Relaxed structures from a DFT study of Be on Ga's site at the As core of the 30° Shockley partial in GaAs (F-43m)

They can include metastable forms and reference structures, such as a clean host or a free molecule. Learned potentials proposed many of the starting structures, and made any amorphous part.

The defect in the dipole's cell (As288BeGa287, charge -2, net moment 1 μB), relaxed in r2SCAN:
576
Lattice="21.4436 -19.6645 0.9696 20.3312 19.6645 -0.8532 0 0 16.0337" pbc="T T T"
As 12.493 9.4 -0.362
Ga 28.727 10.233 -0.282
As 17.19 6.126 -0.187
As 24.15 6.123 -0.152
Ga 19.508 6.938 -0.153
Ga 26.456 6.941 -0.204
As 19.487 9.392 -0.164
As 26.429 9.391 -0.207
Ga 14.825 10.21 -0.234
Ga 21.804 10.208 -0.156
As 14.854 12.673 -0.206
Ga 17.243 3.671 -0.123
Ga 24.213 3.671 -0.1
As 21.809 12.662 -0.119
Ga 17.185 13.485 -0.13
Ga 24.121 13.482 -0.144
As 24.145 15.934 -0.069
As 17.249 15.942 -0.043
Ga 19.58 16.776 -0.014
Ga 15.151 0.389 0.05
Ga 26.858 -2.859 0.235
As 12.892 -0.399 0.248
Ga 12.981 -2.852 0.287
As 31.642 -3.584 0.394
Ga 10.737 -6.287 0.473
Ga 31.623 -6.067 0.494
As 10.766 -3.884 0.485
As 8.399 -7.002 0.602
Ga 6.114 -2.898 0.731
Ga 33.999 -2.806 0.862
As 6.163 -0.432 0.902
Ga 3.924 0.436 0.985
As 41.207 -0.424 1.109
Ga 38.925 0.413 1.166
As 4.229 2.882 1.211
As 34.162 -0.363 1.281
Ga 6.602 3.667 1.286
As 6.645 6.134 1.377
Ga 34.489 3.749 1.509
As 34.528 6.19 1.54
Ga 8.993 6.921 1.554
Ga 11.329 10.251 1.615
As 11.428 2.648 1.683
As 32.189 2.997 1.676
As 13.678 6.102 1.715
Ga 29.908 7.001 1.674
As 29.894 9.438 1.697
As 9.715 -0.565 1.797
Ga 13.685 3.629 1.786
As 27.621 6.136 1.792
Ga 16.001 6.929 1.801
As 15.996 9.392 1.782
As 22.964 9.392 1.844
Ga 18.32 10.208 1.838
Ga 25.275 10.211 1.807
As 25.274 12.661 1.84
As 18.429 2.855 1.904
As 25.379 2.856 1.909
Ga 20.736 3.669 1.916
Ga 27.676 3.681 1.85
As 20.678 6.123 1.859
Ga 22.989 6.939 1.852
As 18.339 12.666 1.876
Ga 20.66 13.486 1.896
As 23.215 -0.42 2.047
As 30.04 -0.407 1.954
Be 11.742 0.377 2.017
Ga 25.514 0.402 2.008
As 20.71 15.942 1.98
Ga 23.029 16.775 1.963
As 16.284 -0.415 2.09
Ga 18.57 0.403 2.056
As 18.728 -16.787 2.212
Ga 21.043 -15.957 2.181
As 21.04 -3.685 2.188
Ga 16.401 -2.864 2.207
Ga 23.351 -2.871 2.19
As 21.108 -13.501 2.254
Ga 16.5 -12.665 2.314
Ga 23.431 -12.686 2.266
As 16.503 -10.216 2.336
As 23.451 -10.228 2.292
Ga 18.812 -9.403 2.291
Ga 25.778 -9.416 2.337
As 18.789 -6.952 2.273
As 25.767 -6.958 2.307
Ga 14.16 -6.145 2.343
Ga 21.099 -6.137 2.257
As 14.114 -3.7 2.291
As 28.05 -3.679 2.284
Ga 30.371 -2.82 2.32
Ga 28.093 -6.136 2.378
Ga 9.577 -2.951 2.406
Ga 32.168 0.656 2.378
As 30.451 -10.262 2.482
Ga 11.882 -9.441 2.463
As 11.873 -7.008 2.487
As 32.793 -6.934 2.534
Ga 7.249 -6.18 2.622
As 7.273 -3.74 2.678
Ga 35.135 -6.15 2.757
As 35.19 -3.691 2.844
Ga 7.581 0.377 2.764
Ga 37.547 -2.89 2.941
As 2.821 -0.425 2.979
Ga 0.545 0.42 3.039
As 37.786 -0.436 3.154
Ga 35.505 0.367 3.249
As 7.817 2.812 3.273
As 35.616 2.857 3.463
Ga 10.209 3.559 3.568
As 10.171 6.056 3.58
Ga 33.379 6.997 3.564
As 12.495 9.403 3.645
Ga 31.082 3.851 3.691
As 31.05 6.265 3.682
Ga 12.491 6.924 3.689
Ga 28.738 10.236 3.722
As 14.92 2.843 3.826
As 28.839 2.863 3.842
As 17.186 6.121 3.82
Ga 26.462 6.953 3.801
As 19.49 9.393 3.843
As 26.434 9.403 3.8
Ga 14.825 10.218 3.773
As 14.848 12.683 3.805
As 21.912 2.853 3.931
Ga 17.233 3.662 3.885
Ga 24.213 3.671 3.907
As 24.157 6.126 3.854
Ga 19.505 6.936 3.855
Ga 21.807 10.212 3.852
As 21.821 12.668 3.887
Ga 17.18 13.488 3.883
Ga 24.136 13.493 3.861
As 24.188 15.949 3.932
As 12.699 -0.403 3.98
Ga 15.013 0.386 4.041
Ga 22.049 0.401 4.041
Ga 28.91 0.382 3.979
As 17.237 15.945 3.977
Ga 19.568 16.776 4
As 19.756 -0.417 4.06
As 26.625 -0.421 4.056
As 22.187 -16.783 4.177
Ga 17.579 -15.962 4.235
Ga 24.523 -15.958 4.192
As 17.57 -3.686 4.213
As 24.529 -3.692 4.219
Ga 19.868 -2.868 4.182
As 17.64 -13.503 4.301
As 24.589 -13.5 4.272
Ga 19.953 -12.683 4.268
Ga 26.928 -12.695 4.338
As 19.966 -10.226 4.294
Ga 22.284 -9.411 4.292
As 15.324 -6.956 4.338
As 22.266 -6.956 4.271
Ga 17.626 -6.134 4.277
Ga 24.586 -6.146 4.296
Ga 26.846 -2.866 4.252
Ga 12.935 -2.824 4.266
As 13.049 -10.234 4.442
As 26.954 -10.229 4.354
Ga 15.348 -9.401 4.351
As 29.299 -6.936 4.408
As 31.658 -3.583 4.4
Ga 29.29 -9.413 4.46
Ga 10.689 -6.141 4.474
Ga 31.629 -6.068 4.5
As 10.657 -3.687 4.47
As 8.393 -6.986 4.609
Ga 6.179 -2.887 4.728
As 6.401 -0.427 4.815
Ga 34.039 -2.845 4.855
Ga 4.091 0.411 4.933
Ga 32.252 0.652 4.862
As 41.157 -0.424 5.138
Ga 38.87 0.415 5.209
As 4.257 2.87 5.208
As 34.375 -0.43 5.279
Ga 6.62 3.655 5.272
As 6.655 6.125 5.37
Ga 34.51 3.756 5.487
As 34.535 6.195 5.546
As 32.227 2.977 5.64
Ga 9 6.91 5.551
Ga 11.329 10.251 5.622
As 11.399 2.791 5.684
As 13.681 6.115 5.726
Ga 29.902 7.015 5.712
As 29.89 9.45 5.718
Ga 13.719 3.646 5.796
Ga 27.667 3.687 5.828
As 27.616 6.143 5.8
Ga 16.006 6.935 5.808
As 15.999 9.396 5.788
Ga 18.325 10.209 5.844
Ga 25.271 10.206 5.816
As 30.239 -0.35 5.948
As 18.427 2.855 5.909
As 25.372 2.857 5.918
Ga 20.736 3.667 5.923
As 20.678 6.122 5.866
Ga 22.989 6.936 5.858
As 22.961 9.389 5.851
As 18.347 12.666 5.88
As 25.266 12.654 5.853
Ga 20.668 13.489 5.9
As 16.267 -0.415 6.041
Ga 18.559 0.403 6.032
Ga 25.477 0.402 6.046
As 20.727 15.945 5.979
Ga 23.049 16.783 5.958
As 23.188 -0.423 6.072
Ga 11.624 0.349 6.054
As 18.718 -16.785 6.224
Ga 21.038 -15.958 6.193
As 21.035 -3.686 6.202
Ga 16.389 -2.863 6.202
Ga 23.345 -2.873 6.203
As 21.106 -13.501 6.264
Ga 16.505 -12.661 6.32
Ga 23.429 -12.681 6.276
As 16.503 -10.212 6.348
As 23.453 -10.223 6.3
Ga 18.812 -9.401 6.303
Ga 25.782 -9.411 6.345
As 25.776 -6.95 6.315
As 18.785 -6.95 6.286
Ga 14.151 -6.132 6.336
Ga 21.096 -6.138 6.268
As 14.096 -3.684 6.266
As 28.074 -3.66 6.288
Ga 30.399 -2.784 6.319
Ga 11.877 -9.425 6.447
As 11.861 -6.988 6.444
Ga 28.105 -6.123 6.384
As 30.455 -10.27 6.487
As 32.79 -6.934 6.545
Ga 7.237 -6.189 6.638
Ga 9.541 -2.961 6.556
As 7.244 -3.755 6.716
Ga 35.13 -6.149 6.776
As 35.176 -3.688 6.88
As 2.886 -0.416 6.924
Ga 7.42 0.396 6.929
Ga 37.528 -2.878 6.961
As 9.598 -0.595 7.014
Ga 0.598 0.417 7.002
As 37.706 -0.418 7.206
Ga 35.412 0.445 7.337
As 7.773 2.831 7.299
As 35.601 2.903 7.482
Ga 10.165 3.572 7.618
As 10.161 6.065 7.6
Ga 33.372 7.001 7.569
Ga 31.083 3.733 7.676
As 31.069 6.185 7.679
Ga 12.489 6.925 7.701
As 12.495 9.404 7.654
Ga 28.725 10.242 7.734
As 14.935 2.844 7.842
As 28.811 2.887 7.84
As 17.191 6.129 7.829
Ga 26.455 6.943 7.813
As 26.428 9.394 7.81
Ga 14.828 10.213 7.781
As 14.857 12.676 7.811
Ga 28.995 0.442 7.912
As 21.907 2.851 7.941
Ga 17.242 3.672 7.893
Ga 24.211 3.671 7.917
As 24.149 6.124 7.864
Ga 19.509 6.939 7.864
As 19.489 9.394 7.853
Ga 21.806 10.211 7.86
As 21.813 12.666 7.897
Ga 17.189 13.488 7.886
Ga 24.126 13.49 7.871
As 24.162 15.943 7.947
As 26.695 -0.41 8.032
As 17.255 15.944 7.973
Ga 19.589 16.777 8.001
As 12.891 -0.431 8.092
As 19.711 -0.415 8.071
Ga 15.152 0.391 8.057
Ga 22.011 0.397 8.056
As 22.2 -16.785 8.177
Ga 17.581 -15.956 8.249
Ga 24.536 -15.964 8.189
As 17.55 -3.681 8.22
As 24.538 -3.685 8.224
Ga 19.853 -2.866 8.19
As 17.64 -13.498 8.312
As 24.596 -13.505 8.272
Ga 19.954 -12.681 8.277
Ga 26.935 -12.705 8.338
As 19.97 -10.225 8.301
Ga 22.287 -9.409 8.301
As 22.271 -6.954 8.278
As 15.305 -6.946 8.344
Ga 17.612 -6.132 8.286
Ga 24.592 -6.141 8.302
Ga 12.953 -2.881 8.285
Ga 26.858 -2.859 8.252
As 13.029 -10.216 8.448
As 26.956 -10.236 8.359
Ga 15.335 -9.397 8.358
As 29.296 -6.94 8.417
As 31.643 -3.585 8.411
Ga 29.29 -9.418 8.465
Ga 10.728 -6.245 8.49
Ga 31.624 -6.069 8.51
As 10.718 -3.841 8.492
As 8.397 -6.992 8.619
Ga 6.133 -2.87 8.748
Ga 34 -2.807 8.878
As 6.222 -0.407 8.919
Ga 3.967 0.421 8.985
As 41.225 -0.423 9.12
Ga 38.938 0.412 9.18
As 4.233 2.876 9.226
As 34.162 -0.364 9.298
Ga 6.601 3.666 9.294
As 6.646 6.133 9.39
Ga 34.489 3.751 9.524
As 34.527 6.192 9.553
Ga 8.993 6.917 9.569
Ga 11.33 10.25 9.632
As 11.415 2.791 9.701
As 32.189 2.998 9.692
As 13.684 6.121 9.734
Ga 29.907 7.004 9.69
As 29.892 9.441 9.712
Ga 13.727 3.656 9.807
As 27.621 6.137 9.808
Ga 16.009 6.938 9.818
As 15.999 9.398 9.8
Ga 25.271 10.207 9.824
As 9.511 -0.608 9.935
As 18.425 2.854 9.921
As 25.378 2.856 9.925
Ga 20.734 3.667 9.933
Ga 27.675 3.681 9.866
As 20.676 6.121 9.877
Ga 22.987 6.936 9.869
As 22.961 9.389 9.861
Ga 18.324 10.211 9.854
As 18.342 12.669 9.892
As 25.266 12.655 9.858
Ga 20.663 13.489 9.912
As 30.041 -0.407 9.97
Ga 25.511 0.402 10.023
As 20.717 15.945 9.997
Ga 23.038 16.779 9.977
As 16.26 -0.415 10.113
As 23.21 -0.42 10.061
Ga 11.7 0.359 10.088
Ga 18.555 0.403 10.075
As 18.733 -16.788 10.227
Ga 21.049 -15.96 10.196
As 21.037 -3.684 10.202
Ga 16.39 -2.865 10.226
Ga 23.349 -2.871 10.206
As 21.111 -13.504 10.27
Ga 16.499 -12.662 10.329
Ga 23.435 -12.688 10.281
As 23.453 -10.23 10.307
Ga 18.811 -9.402 10.307
As 18.786 -6.95 10.287
As 25.769 -6.96 10.323
Ga 21.097 -6.137 10.272
As 14.096 -3.689 10.305
As 28.051 -3.681 10.3
Ga 30.371 -2.821 10.337
As 16.5 -10.212 10.35
Ga 25.78 -9.419 10.351
Ga 14.149 -6.138 10.362
Ga 28.095 -6.139 10.394
Ga 32.168 0.657 10.393
As 30.453 -10.265 10.499
Ga 11.876 -9.425 10.481
As 11.857 -6.987 10.507
Ga 9.552 -2.955 10.477
As 32.794 -6.935 10.551
Ga 7.238 -6.187 10.642
As 7.254 -3.753 10.706
Ga 35.136 -6.15 10.773
As 35.191 -3.691 10.861
Ga 7.537 0.392 10.916
Ga 37.549 -2.89 10.956
As 2.847 -0.42 10.992
Ga 0.564 0.417 11.052
As 37.791 -0.435 11.166
Ga 35.508 0.367 11.263
As 7.789 2.833 11.309
As 35.618 2.857 11.477
Ga 10.169 3.572 11.635
As 10.165 6.065 11.611
Ga 33.379 6.997 11.577
Ga 31.082 3.851 11.707
As 31.05 6.265 11.697
Ga 12.491 6.923 11.714
As 12.494 9.403 11.664
Ga 28.738 10.231 11.74
As 17.185 6.121 11.84
Ga 26.462 6.951 11.818
As 26.433 9.4 11.817
Ga 14.825 10.217 11.792
As 14.847 12.682 11.823
As 14.92 2.845 11.856
As 21.911 2.852 11.947
As 28.839 2.863 11.858
Ga 17.239 3.664 11.906
Ga 24.213 3.67 11.924
As 24.157 6.124 11.871
Ga 19.505 6.935 11.874
As 19.488 9.392 11.861
Ga 21.805 10.21 11.869
As 21.817 12.666 11.905
Ga 17.18 13.488 11.899
Ga 24.132 13.49 11.879
Ga 28.91 0.382 11.994
As 17.237 15.945 11.993
As 24.179 15.946 11.956
Ga 19.568 16.776 12.015
As 19.752 -0.417 12.076
As 26.625 -0.422 12.07
Ga 15.053 0.394 12.102
Ga 22.046 0.4 12.056
As 22.191 -16.784 12.194
Ga 17.581 -15.962 12.249
Ga 24.526 -15.96 12.205
As 17.569 -3.688 12.226
As 24.529 -3.693 12.233
Ga 19.868 -2.868 12.197
As 12.742 -0.431 12.207
As 17.642 -13.503 12.315
As 24.591 -13.501 12.288
Ga 19.954 -12.684 12.282
As 19.967 -10.227 12.307
Ga 22.285 -9.412 12.306
As 22.266 -6.957 12.285
Ga 17.626 -6.137 12.293
Ga 24.586 -6.147 12.31
Ga 12.937 -2.874 12.316
Ga 26.846 -2.867 12.267
Ga 26.928 -12.695 12.353
As 26.955 -10.229 12.37
Ga 15.347 -9.399 12.367
As 15.321 -6.952 12.354
As 29.3 -6.938 12.425
As 31.659 -3.583 12.416
As 13.049 -10.234 12.453
Ga 29.291 -9.415 12.478
Ga 10.683 -6.141 12.516
Ga 31.63 -6.068 12.517
As 10.644 -3.682 12.535
As 8.39 -6.992 12.627
Ga 6.169 -2.9 12.754
Ga 34.04 -2.845 12.871
As 6.354 -0.438 12.909
Ga 32.253 0.652 12.877
Ga 4.059 0.415 12.989
As 41.16 -0.423 13.149
Ga 38.872 0.415 13.221
As 4.249 2.874 13.231
As 34.376 -0.43 13.292
Ga 6.608 3.675 13.304
As 6.649 6.138 13.396
Ga 34.511 3.754 13.501
As 34.536 6.193 13.559
Ga 8.996 6.914 13.583
Ga 11.328 10.251 13.642
As 11.38 2.771 13.736
As 32.227 2.977 13.655
As 13.673 6.104 13.748
Ga 29.903 7.01 13.729
As 29.892 9.444 13.735
Ga 13.712 3.632 13.83
Ga 27.667 3.685 13.845
As 27.616 6.141 13.817
Ga 16 6.928 13.828
As 15.995 9.391 13.806
Ga 25.27 10.202 13.834
As 18.431 2.854 13.929
As 25.372 2.856 13.934
Ga 20.739 3.667 13.941
As 20.678 6.121 13.884
Ga 22.989 6.935 13.875
As 22.96 9.387 13.869
Ga 18.321 10.205 13.862
As 25.262 12.649 13.871
As 18.342 12.663 13.897
Ga 20.663 13.486 13.917
As 30.24 -0.35 13.964
As 20.716 15.942 13.997
Ga 23.034 16.78 13.978
As 16.29 -0.422 14.084
As 23.19 -0.423 14.086
Ga 18.576 0.403 14.06
Ga 25.478 0.401 14.06
As 18.718 -16.786 14.24
Ga 21.038 -15.958 14.207
As 21.037 -3.687 14.216
Ga 16.403 -2.871 14.223
Ga 23.346 -2.874 14.217
As 21.105 -13.501 14.28
Ga 16.506 -12.663 14.334
Ga 23.429 -12.681 14.291
As 23.453 -10.223 14.315
Ga 18.813 -9.403 14.317
As 18.788 -6.952 14.3
As 25.776 -6.95 14.331
Ga 21.098 -6.139 14.283
As 14.112 -3.693 14.308
As 28.074 -3.66 14.304
Ga 30.399 -2.783 14.335
Ga 11.646 0.363 14.304
As 16.505 -10.214 14.361
Ga 25.781 -9.411 14.362
Ga 14.159 -6.142 14.365
Ga 28.105 -6.123 14.4
As 30.453 -10.267 14.509
Ga 11.881 -9.442 14.463
As 11.872 -7.008 14.463
As 32.789 -6.934 14.562
Ga 7.236 -6.206 14.656
As 7.234 -3.771 14.742
Ga 9.536 -2.997 14.652
Ga 35.129 -6.149 14.794
As 35.175 -3.688 14.896
Ga 37.527 -2.878 14.977
As 2.853 -0.418 14.962
Ga 0.573 0.419 15.027
Ga 7.356 0.422 15.002
As 37.704 -0.417 15.219
As 9.528 -0.611 15.288
As 7.775 2.845 15.322
Ga 35.41 0.445 15.352
As 35.599 2.904 15.499
As 10.158 6.056 15.625
Ga 33.375 6.992 15.585
Ga 10.191 3.559 15.703
Ga 31.084 3.731 15.693
As 31.07 6.182 15.696
Ga 12.483 6.921 15.726
Ga 28.995 0.441 15.929
As 14.938 2.841 15.865
As 28.811 2.886 15.857
As 26.696 -0.41 16.048
As 21.91 2.851 15.959
As 19.729 -0.417 16.091
Ga 22.024 0.397 16.074
As 22.192 -16.783 16.196
Ga 24.527 -15.959 16.209
As 17.562 -3.687 16.239
As 24.538 -3.685 16.241
Ga 19.862 -2.868 16.207
Ga 17.58 -15.956 16.265
As 17.639 -13.499 16.327
As 24.591 -13.501 16.292
Ga 19.953 -12.681 16.293
As 19.97 -10.225 16.318
Ga 22.287 -9.409 16.317
As 22.271 -6.954 16.295
Ga 17.62 -6.137 16.303
Ga 24.592 -6.141 16.318
Ga 26.929 -12.699 16.363
As 26.953 -10.232 16.379
Ga 15.34 -9.407 16.375
As 15.316 -6.959 16.364
As 29.295 -6.937 16.434
As 13.035 -10.228 16.463
Ga 29.288 -9.413 16.484
